Relaxed structures from a DFT study of Ta on Mo's site at the stacking fault on (110) in MoSi2 (I4/mmm)

They can include metastable forms and reference structures, such as a clean host or a free molecule. Learned potentials proposed many of the starting structures, and made any amorphous part.

A guest at one site (Mo43Si88Ta), relaxed in r2SCAN:
132
Lattice="9.035 0 0 4.4965 7.8366 0 -2.2587 0 24.8242" pbc="T T T"
Si 1.115 0.645 1.174
Si 5.632 0.646 1.174
Mo 3.383 1.959 1.172
Mo 7.9 1.959 1.172
Si 5.651 3.273 1.174
Si 10.168 3.272 1.174
Si 3.363 4.564 1.174
Si 7.88 4.564 1.174
Mo 5.631 5.877 1.172
Mo 10.149 5.877 1.172
Si 7.899 7.191 1.174
Si 12.417 7.191 1.174
Mo -0.001 -0.001 3.433
Mo 4.517 0 3.434
Si 2.268 1.313 3.436
Si 6.786 1.314 3.437
Si 4.498 2.604 3.436
Si 9.015 2.604 3.437
Mo 2.249 3.918 3.434
Mo 6.767 3.918 3.433
Si 4.517 5.232 3.438
Si 9.035 5.232 3.437
Si 6.745 6.522 3.438
Si 11.263 6.522 3.437
Si 1.113 0.643 5.7
Si 5.63 0.644 5.7
Mo 3.383 1.959 5.695
Mo 7.9 1.959 5.698
Si 5.654 3.274 5.7
Si 10.171 3.274 5.7
Si 3.361 4.562 5.7
Si 7.88 4.563 5.701
Mo 5.631 5.877 5.698
Mo 10.149 5.877 5.697
Si 7.902 7.192 5.7
Si 12.417 7.19 5.701
Si 2.266 1.307 7.954
Si 6.791 1.311 7.961
Si 4.501 2.61 7.954
Si 9.01 2.606 7.961
Mo 2.245 3.92 7.961
Mo 6.773 3.924 7.96
Si 4.519 5.229 7.963
Si 9.038 5.229 7.962
Si 6.743 6.525 7.963
Si 11.26 6.525 7.963
Mo 4.489 7.83 7.959
Mo 9.017 7.833 7.961
Si 1.14 0.642 10.21
Si 5.671 0.64 10.217
Ta 3.383 1.959 10.226
Mo 7.901 1.959 10.215
Si 1.095 3.277 10.216
Si 5.626 3.275 10.209
Si 3.393 4.57 10.225
Si 7.909 4.565 10.215
Mo 5.631 5.877 10.218
Mo 10.149 5.877 10.216
Si 3.354 7.189 10.215
Si 7.869 7.184 10.224
Si 3.409 0.624 12.442
Si 7.918 0.649 12.434
Mo 1.112 1.963 12.443
Mo 5.653 1.955 12.443
Si 3.356 3.295 12.441
Si 7.882 3.27 12.433
Si 5.654 4.562 12.433
Si 10.162 4.569 12.435
Mo 3.37 5.891 12.444
Mo 7.891 5.864 12.444
Si 5.607 7.193 12.432
Si 10.135 7.186 12.435
Mo 2.26 0.001 14.678
Mo 6.776 0 14.687
Si 0.011 1.314 14.684
Si 4.532 1.311 14.682
Si 2.233 2.608 14.682
Si 6.754 2.606 14.684
Mo 4.506 3.919 14.678
Mo 9.024 3.919 14.686
Si 2.259 5.232 14.686
Si 6.778 5.228 14.686
Si 4.484 6.528 14.686
Si 9.003 6.524 14.686
Si -1.146 0.645 16.946
Si 3.371 0.645 16.945
Mo 1.125 1.958 16.946
Mo 5.641 1.961 16.946
Si 3.394 3.274 16.945
Si 7.912 3.274 16.946
Si 1.102 4.563 16.947
Si 5.62 4.563 16.948
Mo 3.373 5.877 16.947
Mo 7.889 5.879 16.946
Si 5.642 7.192 16.948
Si 10.16 7.193 16.947
Mo 2.259 0 19.21
Mo 6.776 0 19.21
Si 0.01 1.314 19.209
Si 4.527 1.314 19.209
Si 2.238 2.605 19.209
Si 6.755 2.605 19.209
Mo 4.507 3.919 19.21
Mo 9.024 3.919 19.209
Si 2.258 5.233 19.209
Si 6.775 5.233 19.21
Si 4.486 6.523 19.21
Si 9.004 6.523 19.21
Si -1.144 0.646 21.472
Si 3.373 0.646 21.472
Mo 1.124 1.96 21.472
Mo 5.642 1.959 21.472
Si 3.392 3.273 21.472
Si 7.91 3.273 21.472
Si 1.104 4.564 21.472
Si 5.621 4.564 21.472
Mo 3.372 5.878 21.472
Mo 7.89 5.878 21.472
Si 5.64 7.191 21.472
Si 10.158 7.191 21.472
Mo 2.259 0 23.734
Mo 6.776 0 23.734
Si 0.009 1.314 23.735
Si 4.527 1.314 23.735
Si 2.239 2.605 23.735
Si 6.756 2.605 23.735
Mo 4.507 3.918 23.734
Mo 9.024 3.919 23.734
Si 2.258 5.232 23.735
Si 6.775 5.232 23.735
Si 4.487 6.523 23.735
Si 9.004 6.523 23.735

A guest at one site (Mo43Si88Ta), relaxed in r2SCAN:
132
Lattice="9.035 0 0 4.4965 7.8366 0 -2.2587 0 24.8242" pbc="T T T"
Si 1.115 0.646 1.174
Si 5.632 0.645 1.175
Mo 3.383 1.959 1.169
Mo 7.901 1.959 1.17
Si 5.651 3.273 1.174
Si 10.168 3.272 1.175
Si 3.363 4.564 1.175
Si 7.881 4.564 1.174
Mo 5.631 5.878 1.17
Mo 10.148 5.877 1.169
Si 7.899 7.191 1.175
Si 12.416 7.19 1.174
Mo 0 0 3.43
Mo 4.518 0 3.432
Si 2.269 1.313 3.439
Si 6.786 1.314 3.438
Si 4.498 2.605 3.439
Si 9.014 2.605 3.438
Mo 2.248 3.918 3.433
Mo 6.766 3.918 3.431
Si 4.518 5.232 3.438
Si 9.034 5.231 3.439
Si 6.746 6.522 3.439
Si 11.263 6.523 3.439
Si 1.115 0.646 5.694
Si 5.629 0.645 5.703
Mo 3.387 1.963 5.696
Mo 7.894 1.967 5.693
Si 5.653 3.274 5.7
Si 10.17 3.274 5.702
Si 3.362 4.561 5.702
Si 7.879 4.562 5.7
Mo 5.637 5.869 5.693
Mo 10.144 5.873 5.696
Si 7.903 7.191 5.703
Si 12.416 7.189 5.694
Ta 0 -0.001 7.985
Mo 4.518 -0.001 7.976
Si 2.271 1.312 7.964
Si 6.777 1.318 7.967
Si 4.493 2.605 7.966
Si 9.012 2.615 7.967
Mo 2.248 3.918 7.977
Mo 6.766 3.918 7.978
Si 4.519 5.22 7.967
Si 9.039 5.231 7.966
Si 6.755 6.517 7.967
Si 11.261 6.524 7.964
Si 1.162 0.647 10.224
Si 5.657 0.65 10.219
Mo 3.391 1.961 10.23
Mo 7.893 1.972 10.236
Si 1.101 3.275 10.215
Si 5.623 3.27 10.219
Si 3.396 4.561 10.215
Si 7.909 4.566 10.219
Mo 5.639 5.865 10.236
Mo 10.141 5.875 10.23
Si 3.334 7.189 10.223
Si 7.875 7.186 10.219
Si 3.406 0.645 12.434
Si 7.918 0.647 12.431
Mo 1.124 1.958 12.433
Mo 5.64 1.958 12.444
Si 3.362 3.274 12.432
Si 7.877 3.276 12.432
Si 5.655 4.56 12.432
Si 10.169 4.563 12.432
Mo 3.372 5.878 12.433
Mo 7.891 5.879 12.444
Si 5.613 7.19 12.43
Si 10.125 7.192 12.433
Mo 2.258 0.001 14.677
Mo 6.777 0 14.677
Si 0.013 1.311 14.681
Si 4.529 1.311 14.683
Si 2.236 2.606 14.682
Si 6.754 2.607 14.683
Mo 4.506 3.92 14.675
Mo 9.025 3.918 14.675
Si 2.26 5.231 14.682
Si 6.777 5.23 14.683
Si 4.483 6.526 14.681
Si 9.002 6.526 14.683
Si -1.146 0.645 16.945
Si 3.371 0.645 16.945
Mo 1.124 1.96 16.942
Mo 5.641 1.96 16.942
Si 3.394 3.274 16.945
Si 7.912 3.274 16.945
Si 1.102 4.563 16.945
Si 5.619 4.563 16.945
Mo 3.372 5.878 16.942
Mo 7.89 5.877 16.942
Si 5.642 7.193 16.944
Si 10.16 7.193 16.945
Mo 2.259 0 19.206
Mo 6.776 0 19.206
Si 0.01 1.314 19.208
Si 4.528 1.314 19.208
Si 2.238 2.605 19.208
Si 6.755 2.605 19.208
Mo 4.507 3.918 19.206
Mo 9.024 3.919 19.206
Si 2.258 5.233 19.208
Si 6.776 5.233 19.208
Si 4.486 6.523 19.208
Si 9.003 6.523 19.208
Si -1.144 0.646 21.471
Si 3.373 0.646 21.471
Mo 1.124 1.959 21.469
Mo 5.642 1.959 21.469
Si 3.392 3.273 21.471
Si 7.91 3.273 21.471
Si 1.104 4.564 21.471
Si 5.621 4.564 21.471
Mo 3.372 5.878 21.469
Mo 7.89 5.878 21.469
Si 5.64 7.191 21.471
Si 10.158 7.191 21.471
Mo 2.259 0 23.731
Mo 6.776 0 23.731
Si 0.01 1.314 23.735
Si 4.527 1.314 23.735
Si 2.239 2.605 23.735
Si 6.756 2.605 23.735
Mo 4.507 3.918 23.732
Mo 9.024 3.918 23.732
Si 2.258 5.232 23.735
Si 6.775 5.232 23.735
Si 4.487 6.523 23.735
Si 9.004 6.523 23.735

A guest at one site (Mo43Si88Ta), relaxed in r2SCAN:
132
Lattice="9.035 0 0 4.4965 7.8366 0 -2.2587 0 24.8242" pbc="T T T"
Si 1.115 0.645 1.174
Si 5.633 0.644 1.174
Mo 3.383 1.959 1.164
Mo 7.901 1.959 1.167
Si 5.651 3.272 1.174
Si 10.168 3.273 1.174
Si 3.363 4.564 1.174
Si 7.882 4.564 1.175
Mo 5.631 5.877 1.167
Mo 10.149 5.877 1.164
Si 7.9 7.19 1.174
Si 12.416 7.19 1.175
Si 2.266 1.311 3.43
Si 6.788 1.312 3.439
Si 4.501 2.606 3.43
Si 9.014 2.605 3.439
Mo 2.243 3.928 3.425
Mo 6.771 3.921 3.429
Si 4.517 5.233 3.439
Si 9.035 5.232 3.436
Si 6.746 6.521 3.439
Si 11.263 6.522 3.436
Mo 4.492 7.833 3.429
Mo 9.02 7.826 3.425
Si 1.115 0.645 5.702
Si 5.64 0.639 5.703
Ta 3.383 1.959 5.709
Mo 7.9 1.959 5.709
Si 5.651 3.272 5.702
Si 10.161 3.278 5.703
Si 3.361 4.572 5.703
Si 7.876 4.561 5.703
Mo 5.631 5.877 5.71
Mo 10.149 5.877 5.71
Si 7.901 7.182 5.703
Si 12.421 7.193 5.703
Si 2.267 1.308 7.977
Si 6.79 1.31 7.967
Si 4.499 2.61 7.977
Si 9.011 2.608 7.967
Mo 2.242 3.927 7.998
Mo 6.771 3.921 7.99
Si 4.519 5.231 7.967
Si 9.036 5.23 7.97
Si 6.743 6.523 7.967
Si 11.261 6.524 7.97
Mo 4.491 7.833 7.99
Mo 9.02 7.827 7.998
Si 1.146 0.647 10.218
Si 5.666 0.646 10.217
Mo 3.383 1.959 10.232
Mo 7.901 1.959 10.228
Si 1.1 3.272 10.217
Si 5.62 3.272 10.217
Si 3.396 4.566 10.218
Si 7.912 4.566 10.217
Mo 5.631 5.878 10.229
Mo 10.149 5.878 10.232
Si 3.35 7.189 10.216
Si 7.866 7.189 10.217
Si 3.404 0.646 12.433
Si 7.921 0.646 12.432
Mo 1.124 1.959 12.435
Mo 5.641 1.959 12.436
Si 3.361 3.273 12.432
Si 7.878 3.273 12.432
Si 5.652 4.564 12.433
Si 10.169 4.563 12.432
Mo 3.372 5.878 12.436
Mo 7.889 5.878 12.436
Si 5.61 7.191 12.433
Si 10.127 7.192 12.432
Mo 2.259 0.001 14.674
Mo 6.776 0.001 14.674
Si 0.012 1.313 14.682
Si 4.53 1.312 14.682
Si 2.235 2.607 14.682
Si 6.753 2.608 14.682
Mo 4.507 3.919 14.674
Mo 9.024 3.919 14.673
Si 2.26 5.231 14.682
Si 6.777 5.231 14.682
Si 4.484 6.526 14.682
Si 9.001 6.526 14.682
Si -1.147 0.645 16.944
Si 3.371 0.645 16.944
Mo 1.124 1.96 16.939
Mo 5.641 1.96 16.94
Si 3.394 3.275 16.944
Si 7.912 3.275 16.944
Si 1.102 4.563 16.944
Si 5.619 4.563 16.944
Mo 3.372 5.878 16.94
Mo 7.89 5.878 16.939
Si 5.642 7.193 16.944
Si 10.16 7.193 16.944
Mo 2.259 0 19.203
Mo 6.776 0 19.204
Si 0.01 1.315 19.207
Si 4.528 1.314 19.207
Si 2.238 2.605 19.207
Si 6.755 2.605 19.207
Mo 4.507 3.919 19.204
Mo 9.024 3.919 19.203
Si 2.258 5.233 19.207
Si 6.776 5.233 19.207
Si 4.486 6.523 19.207
Si 9.003 6.523 19.207
Si -1.144 0.646 21.471
Si 3.374 0.646 21.471
Mo 1.124 1.959 21.466
Mo 5.642 1.959 21.466
Si 3.393 3.273 21.471
Si 7.91 3.273 21.47
Si 1.104 4.564 21.471
Si 5.622 4.564 21.471
Mo 3.373 5.877 21.466
Mo 7.89 5.877 21.466
Si 5.641 7.191 21.471
Si 10.158 7.191 21.471
Mo 2.259 0 23.728
Mo 6.776 -0.001 23.728
Si 0.009 1.313 23.734
Si 4.527 1.313 23.735
Si 2.24 2.605 23.733
Si 6.757 2.604 23.735
Mo 4.508 3.918 23.728
Mo 9.025 3.917 23.728
Si 2.258 5.231 23.735
Si 6.776 5.232 23.734
Si 4.487 6.523 23.735
Si 9.005 6.523 23.734

A guest at one site (Mo43Si88Ta), relaxed in r2SCAN:
132
Lattice="9.035 0 0 4.4965 7.8366 0 -2.2587 0 24.8242" pbc="T T T"
Si 1.117 0.647 1.176
Si 5.64 0.641 1.176
Ta 3.383 1.959 1.177
Mo 7.9 1.959 1.177
Si 5.649 3.271 1.176
Si 10.16 3.277 1.175
Si 3.363 4.573 1.176
Si 7.878 4.562 1.176
Mo 5.631 5.877 1.176
Mo 10.149 5.877 1.177
Si 7.899 7.181 1.176
Si 12.419 7.192 1.176
Si 2.266 1.312 3.45
Si 6.788 1.312 3.44
Si 9.013 2.606 3.44
Si 4.517 5.234 3.44
Si 9.035 5.232 3.443
Si 6.746 6.521 3.441
Si 11.263 6.522 3.443
Si 4.501 2.606 3.45
Mo 2.242 3.929 3.461
Mo 6.771 3.921 3.455
Mo 4.492 7.834 3.455
Mo 9.02 7.826 3.461
Si 1.113 0.644 5.705
Si 5.631 0.643 5.705
Mo 3.383 1.959 5.722
Mo 7.9 1.959 5.719
Si 5.653 3.273 5.705
Si 10.17 3.274 5.705
Si 3.361 4.563 5.705
Si 7.879 4.563 5.704
Mo 5.631 5.877 5.719
Mo 10.149 5.877 5.723
Si 7.902 7.191 5.705
Si 12.418 7.191 5.704
Mo 4.517 0 7.986
Si 2.271 1.311 7.969
Si 6.788 1.311 7.967
Si 4.495 2.607 7.969
Si 9.012 2.606 7.968
Mo 2.249 3.917 7.986
Mo 6.766 3.918 7.986
Si 4.519 5.229 7.967
Si 9.037 5.229 7.968
Si 6.743 6.525 7.968
Si 11.261 6.525 7.968
Mo 4.496 7.836 7.986
Si 1.146 0.646 10.217
Si 5.663 0.647 10.217
Mo 3.383 1.959 10.223
Mo 7.901 1.959 10.223
Si 1.103 3.271 10.217
Si 5.62 3.271 10.217
Si 3.394 4.565 10.217
Si 7.912 4.565 10.217
Mo 5.631 5.877 10.223
Mo 10.149 5.877 10.223
Si 3.351 7.19 10.217
Si 7.868 7.19 10.217
Si 3.404 0.646 12.432
Si 7.922 0.646 12.432
Mo 1.124 1.959 12.43
Mo 5.641 1.959 12.43
Si 3.361 3.272 12.431
Si 7.879 3.272 12.431
Si 5.652 4.565 12.432
Si 10.17 4.564 12.431
Mo 3.372 5.877 12.43
Mo 7.89 5.878 12.43
Si 5.61 7.191 12.431
Si 10.127 7.191 12.431
Mo 2.259 0.001 14.668
Mo 6.776 0.001 14.668
Si 0.012 1.312 14.68
Si 4.53 1.312 14.68
Si 2.236 2.607 14.681
Si 6.753 2.607 14.681
Mo 4.507 3.919 14.668
Mo 9.025 3.919 14.668
Si 2.26 5.23 14.68
Si 6.778 5.23 14.68
Si 4.484 6.526 14.681
Si 9.001 6.525 14.681
Si -1.146 0.645 16.943
Si 3.371 0.645 16.943
Mo 1.124 1.959 16.933
Mo 5.642 1.959 16.934
Si 3.394 3.274 16.943
Si 7.912 3.274 16.943
Si 1.102 4.563 16.943
Si 5.619 4.563 16.943
Mo 3.372 5.878 16.934
Mo 7.89 5.878 16.934
Si 5.643 7.193 16.943
Si 10.16 7.193 16.943
Mo 2.258 0.001 19.197
Mo 6.776 0 19.197
Si 0.01 1.314 19.205
Si 4.527 1.314 19.206
Si 2.238 2.605 19.205
Si 6.755 2.605 19.207
Mo 4.507 3.919 19.197
Mo 9.025 3.918 19.197
Si 2.258 5.232 19.206
Si 6.776 5.233 19.206
Si 4.486 6.523 19.207
Si 9.003 6.523 19.206
Si -1.144 0.646 21.47
Si 3.374 0.645 21.47
Mo 1.124 1.959 21.457
Mo 5.642 1.959 21.46
Si 3.392 3.273 21.47
Si 7.909 3.274 21.47
Si 1.104 4.565 21.47
Si 5.623 4.565 21.471
Mo 3.372 5.878 21.46
Mo 7.89 5.878 21.457
Si 5.641 7.19 21.47
Si 10.157 7.191 21.47
Si 0.006 1.312 23.726
Si 4.528 1.312 23.735
Si 2.242 2.607 23.725
Si 6.755 2.606 23.735
Mo 4.512 3.921 23.723
Mo 9.019 3.929 23.717
Si 2.257 5.234 23.735
Si 6.775 5.232 23.733
Si 4.488 6.521 23.735
Si 9.004 6.523 23.732
Mo 6.761 7.826 23.717
Mo 11.268 7.834 23.723

A guest at one site (Mo43Si88Ta), relaxed in r2SCAN:
132
Lattice="9.035 0 0 4.4965 7.8366 0 -2.2587 0 24.8242" pbc="T T T"
Si 1.114 0.647 1.176
Si 5.636 0.647 1.186
Mo 3.377 1.969 1.195
Mo 7.905 1.962 1.19
Si 5.65 3.274 1.176
Si 10.169 3.273 1.179
Si 3.363 4.564 1.179
Si 7.881 4.562 1.176
Mo 5.626 5.874 1.19
Mo 10.155 5.867 1.195
Si 7.896 7.189 1.186
Si 12.418 7.189 1.176
Si 2.269 1.315 3.441
Si 6.786 1.314 3.441
Si 4.496 2.605 3.441
Si 9.015 2.605 3.441
Si 4.517 5.231 3.441
Si 9.035 5.231 3.441
Si 6.745 6.522 3.441
Si 11.263 6.521 3.441
Mo 0 0 3.452
Mo 4.518 0 3.455
Mo 2.248 3.918 3.456
Mo 6.766 3.918 3.452
Si 1.113 0.644 5.704
Si 5.631 0.644 5.705
Mo 3.383 1.958 5.717
Mo 7.901 1.959 5.717
Si 5.653 3.273 5.704
Si 10.171 3.274 5.705
Si 3.361 4.562 5.705
Si 7.879 4.562 5.704
Mo 5.631 5.877 5.717
Mo 10.148 5.878 5.717
Si 7.901 7.192 5.706
Si 12.419 7.192 5.704
Mo 0 -0.001 7.982
Mo 4.517 -0.001 7.983
Si 2.271 1.311 7.967
Si 6.789 1.311 7.967
Si 4.495 2.606 7.967
Si 9.012 2.606 7.967
Mo 2.248 3.918 7.982
Mo 6.766 3.918 7.982
Si 4.519 5.229 7.967
Si 9.037 5.23 7.967
Si 6.743 6.525 7.967
Si 11.26 6.525 7.967
Si 1.146 0.646 10.217
Si 5.663 0.646 10.217
Mo 3.383 1.959 10.22
Mo 7.901 1.959 10.22
Si 1.103 3.272 10.216
Si 5.62 3.272 10.216
Si 3.394 4.565 10.217
Si 7.911 4.565 10.217
Mo 5.631 5.877 10.22
Mo 10.149 5.877 10.22
Si 3.351 7.19 10.216
Si 7.869 7.19 10.216
Si 3.404 0.647 12.431
Si 7.922 0.647 12.431
Mo 1.124 1.959 12.427
Mo 5.641 1.959 12.427
Si 3.361 3.272 12.431
Si 7.879 3.272 12.43
Si 5.652 4.565 12.431
Si 10.17 4.565 12.431
Mo 3.372 5.877 12.427
Mo 7.89 5.877 12.427
Si 5.61 7.19 12.43
Si 10.127 7.19 12.431
Mo 2.259 0.001 14.664
Mo 6.776 0.001 14.665
Si 0.012 1.312 14.68
Si 4.53 1.312 14.68
Si 2.236 2.607 14.68
Si 6.753 2.607 14.68
Mo 4.507 3.919 14.665
Mo 9.025 3.919 14.665
Si 2.26 5.23 14.68
Si 6.778 5.23 14.68
Si 4.484 6.526 14.68
Si 9.001 6.526 14.68
Si -1.146 0.645 16.943
Si 3.371 0.645 16.942
Mo 1.124 1.959 16.93
Mo 5.642 1.96 16.931
Si 3.394 3.274 16.943
Si 7.912 3.274 16.942
Si 1.102 4.563 16.942
Si 5.619 4.563 16.943
Mo 3.372 5.878 16.931
Mo 7.889 5.878 16.93
Si 5.642 7.192 16.942
Si 10.16 7.193 16.943
Mo 2.259 0 19.192
Mo 6.776 0 19.195
Si 0.01 1.315 19.206
Si 4.527 1.314 19.206
Si 2.237 2.605 19.206
Si 6.756 2.605 19.207
Mo 4.507 3.919 19.195
Mo 9.024 3.918 19.191
Si 2.257 5.232 19.206
Si 6.776 5.232 19.206
Si 4.486 6.523 19.206
Si 9.004 6.522 19.206
Si -1.145 0.647 21.471
Si 3.377 0.648 21.461
Mo 1.118 1.97 21.452
Mo 5.646 1.962 21.457
Si 3.392 3.275 21.471
Si 7.91 3.273 21.468
Si 1.104 4.564 21.468
Si 5.622 4.562 21.471
Mo 3.367 5.875 21.457
Mo 7.896 5.867 21.452
Si 5.637 7.189 21.461
Si 10.159 7.19 21.471
Ta 2.259 0 23.736
Mo 6.776 0 23.736
Si 0.001 1.318 23.736
Si 4.525 1.312 23.736
Si 2.239 2.614 23.736
Si 6.754 2.603 23.736
Mo 4.507 3.918 23.736
Mo 9.024 3.918 23.736
Si 2.26 5.233 23.736
Si 6.775 5.223 23.736
Si 4.489 6.524 23.736
Si 9.013 6.518 23.736
